Relaxed surfaces of Pb3TiO5 (P21)

Miller indices refer to the conventional cell with roughly a = 5.3 Å, b = 10.4 Å, c = 5.5 Å, beta = 93.2°. A slab's termination, or an adsorbate's site, needn't be the most stable one. Unless it was free, the lattice is the bulk crystal's, which may come from another functional.

A (101) slab with H2O added as an adsorbate (2 H, 21 O, 12 Pb and 4 Ti atoms), relaxed in r2SCAN with the first 13 atoms held:
39
Lattice="8.1008 0 0 0 10.5599 0 0 0 22.1358" pbc="T T F"
Pb 3.761 5.303 6.341
Pb 0.449 10.468 6.257
O 1.465 1.803 6.556
O 2.798 7.213 6.626
O 8.074 6.966 7.521
O 7.073 0.433 7.829
O 2.518 4.262 7.892
Ti 1.603 7.654 7.867
Pb 6.116 2.404 8.023
Ti 2.29 2.452 7.975
Pb 6.074 7.74 7.992
O 1.447 9.479 8.049
O 5.035 5.779 8.145
O 3.969 1.734 8.202
O 1.297 2.007 9.491
O 2.091 6.855 9.484
Pb 4.303 10.505 9.746
Pb 0.065 0.036 9.801
Pb 3.797 5.209 9.894
Pb 8.089 5.394 9.85
O 6.007 1.615 10.144
O 6.814 7.335 10.135
O 4.188 6.982 11.422
O 3.015 0.496 11.469
Pb 1.964 2.436 11.646
Pb 2.04 7.772 11.616
Ti 5.822 7.765 11.649
O 6.752 4.167 11.66
Ti 6.491 2.357 11.797
O 1.027 5.823 11.846
O 5.548 9.563 11.758
O 8.091 1.563 12.16
O 5.248 1.94 12.991
H 0.113 10.438 13.034
O 6.676 7.192 13.096
Pb 4.258 0.034 13.299
Pb 7.683 5.278 13.423
H 7.707 9.007 13.417
O 0.391 9.578 13.408

A (101) slab with NH3 added as an adsorbate (3 H, 1 N, 20 O, 12 Pb and 4 Ti atoms), relaxed in r2SCAN with the first 13 atoms held:
40
Lattice="8.1008 0 0 0 10.5599 0 0 0 22.1358" pbc="T T F"
Pb 3.761 5.303 6.341
Pb 0.449 10.468 6.257
O 1.465 1.803 6.556
O 2.798 7.213 6.626
O 8.074 6.966 7.521
O 7.073 0.433 7.829
O 2.518 4.262 7.892
Ti 1.603 7.654 7.867
Pb 6.116 2.404 8.023
Ti 2.29 2.452 7.975
Pb 6.074 7.74 7.992
O 1.447 9.479 8.049
O 5.035 5.779 8.145
O 3.971 1.748 8.211
O 1.306 2.015 9.498
O 2.094 6.87 9.5
Pb 0.058 0.066 9.805
Pb 8.07 5.343 9.811
Pb 4.286 10.481 9.763
Pb 3.794 5.187 9.881
O 6.038 1.606 10.138
O 6.789 7.275 10.129
O 4.141 6.978 11.442
O 3.051 0.456 11.481
O 6.686 4.222 11.597
Pb 2.017 7.702 11.607
Ti 5.811 7.722 11.636
Pb 2.046 2.394 11.657
O 5.57 9.519 11.702
Ti 6.494 2.395 11.767
O 1.031 5.743 11.811
O 8.098 1.655 12.177
O 5.262 1.971 12.972
O 6.674 7.155 13.087
Pb 7.671 5.227 13.375
Pb 4.47 10.557 13.402
H 7.47 0.127 13.523
H 7.099 9.146 14.026
N 6.942 10.136 14.203
H 7.27 10.369 15.132

A (101) slab with NH3 added as an adsorbate (3 H, 1 N, 20 O, 12 Pb and 4 Ti atoms), relaxed in r2SCAN with the first 13 atoms held:
40
Lattice="8.1008 0 0 0 10.5599 0 0 0 22.1358" pbc="T T F"
Pb 3.761 5.303 6.341
Pb 0.449 10.468 6.257
O 1.465 1.803 6.556
O 2.798 7.213 6.626
O 8.074 6.966 7.521
O 7.073 0.433 7.829
O 2.518 4.262 7.892
Ti 1.603 7.654 7.867
Pb 6.116 2.404 8.023
Ti 2.29 2.452 7.975
Pb 6.074 7.74 7.992
O 1.447 9.479 8.049
O 5.035 5.779 8.145
O 3.97 1.731 8.202
O 1.317 2.004 9.494
O 2.024 6.822 9.488
Pb 4.295 10.505 9.74
Pb 0.054 0.05 9.817
Pb 0.015 5.415 9.806
Pb 3.771 5.238 9.868
O 6.004 1.604 10.141
O 6.872 7.366 10.14
O 4.153 7.159 11.166
O 3.069 0.525 11.503
Pb 2.002 2.468 11.628
O 6.663 4.179 11.632
Ti 5.81 7.787 11.596
Pb 2.018 7.75 11.718
Ti 6.495 2.364 11.782
O 5.616 9.593 11.762
O 0.954 5.816 11.869
O 0.026 1.661 12.114
O 5.308 1.942 13.046
O 6.332 7.009 13.11
Pb 4.334 0.04 13.297
Pb 7.572 5.224 13.391
H 2.921 5.772 13.836
H 4.19 6.801 13.809
N 3.178 6.748 13.934
H 2.963 7.028 14.884

A (101) slab with NH3 added as an adsorbate (3 H, 1 N, 20 O, 12 Pb and 4 Ti atoms), relaxed in r2SCAN with the first 13 atoms held:
40
Lattice="8.1008 0 0 0 10.5599 0 0 0 22.1358" pbc="T T F"
Pb 3.761 5.303 6.341
Pb 0.449 10.468 6.257
O 1.465 1.803 6.556
O 2.798 7.213 6.626
O 8.074 6.966 7.521
O 7.073 0.433 7.829
O 2.518 4.262 7.892
Ti 1.603 7.654 7.867
Pb 6.116 2.404 8.023
Ti 2.29 2.452 7.975
Pb 6.074 7.74 7.992
O 1.447 9.479 8.049
O 5.035 5.779 8.145
O 3.971 1.748 8.21
O 1.302 2.016 9.496
O 2.099 6.87 9.497
Pb 0.055 0.065 9.805
Pb 8.077 5.342 9.805
Pb 4.288 10.481 9.76
Pb 3.8 5.185 9.885
O 6.033 1.61 10.138
O 6.792 7.274 10.128
O 3.052 0.461 11.475
O 4.148 6.968 11.453
O 6.693 4.223 11.596
Pb 2.023 7.701 11.605
Ti 5.816 7.722 11.636
Pb 2.04 2.395 11.657
O 5.569 9.518 11.695
Ti 6.495 2.397 11.768
O 1.043 5.738 11.803
O 8.095 1.647 12.18
O 5.264 1.979 12.975
O 6.699 7.174 13.083
Pb 4.47 0.002 13.392
Pb 7.68 5.233 13.369
H 7.494 0.166 13.559
H 7.128 9.149 13.943
N 6.957 10.123 14.185
H 7.271 10.287 15.133

A (101) slab with NH3 added as an adsorbate (3 H, 1 N, 20 O, 12 Pb and 4 Ti atoms), relaxed in r2SCAN with the first 13 atoms held:
40
Lattice="8.1008 0 0 0 10.5599 0 0 0 22.1358" pbc="T T F"
Pb 3.761 5.303 6.341
Pb 0.449 10.468 6.257
O 1.465 1.803 6.556
O 2.798 7.213 6.626
O 8.074 6.966 7.521
O 7.073 0.433 7.829
O 2.518 4.262 7.892
Ti 1.603 7.654 7.867
Pb 6.116 2.404 8.023
Ti 2.29 2.452 7.975
Pb 6.074 7.74 7.992
O 1.447 9.479 8.049
O 5.035 5.779 8.145
O 3.969 1.73 8.202
O 1.316 2.004 9.494
O 2.021 6.822 9.49
Pb 4.298 10.498 9.735
Pb 0.053 0.051 9.816
Pb 0.01 5.408 9.803
Pb 3.772 5.24 9.871
O 6.003 1.603 10.139
O 6.876 7.362 10.137
O 4.151 7.172 11.16
O 3.065 0.512 11.495
Pb 2.008 2.463 11.626
O 6.646 4.184 11.621
Ti 5.811 7.789 11.59
Pb 2.008 7.739 11.718
Ti 6.491 2.367 11.778
O 5.63 9.596 11.753
O 0.963 5.793 11.863
O 0.023 1.675 12.114
O 5.302 1.942 13.04
O 6.34 7.01 13.101
Pb 4.34 0.033 13.289
Pb 7.567 5.217 13.382
H 2.972 5.715 13.707
H 4.216 6.771 13.796
N 3.204 6.684 13.901
H 2.968 6.866 14.869

A (101) slab (20 O, 12 Pb and 4 Ti atoms), relaxed in r2SCAN with the first 13 atoms held:
36
Lattice="8.1008 0 0 0 10.5599 0 0 0 22.1358" pbc="T T F"
Pb 3.761 5.303 6.341
Pb 0.449 10.468 6.257
O 1.465 1.803 6.556
O 2.798 7.213 6.626
O 8.074 6.966 7.521
O 7.073 0.433 7.829
O 2.518 4.262 7.892
Ti 1.603 7.654 7.867
Pb 6.116 2.404 8.023
Ti 2.29 2.452 7.975
Pb 6.074 7.74 7.992
O 1.447 9.479 8.049
O 5.035 5.779 8.145
O 3.97 1.733 8.208
O 1.308 2.013 9.491
O 2.078 6.863 9.498
Pb 4.294 10.483 9.732
Pb 0.05 0.067 9.823
Pb 8.044 5.343 9.802
Pb 3.799 5.203 9.892
O 6.011 1.585 10.133
O 6.785 7.289 10.134
O 4.126 7.007 11.423
O 3.051 0.491 11.479
Pb 2.024 2.461 11.631
O 6.638 4.201 11.57
Pb 1.977 7.673 11.612
Ti 5.804 7.731 11.649
O 5.581 9.54 11.731
Ti 6.486 2.377 11.761
O 1.018 5.702 11.798
O 0.02 1.697 12.102
O 5.291 1.932 13.003
O 6.632 7.086 13.07
Pb 4.331 0.018 13.281
Pb 7.635 5.186 13.369
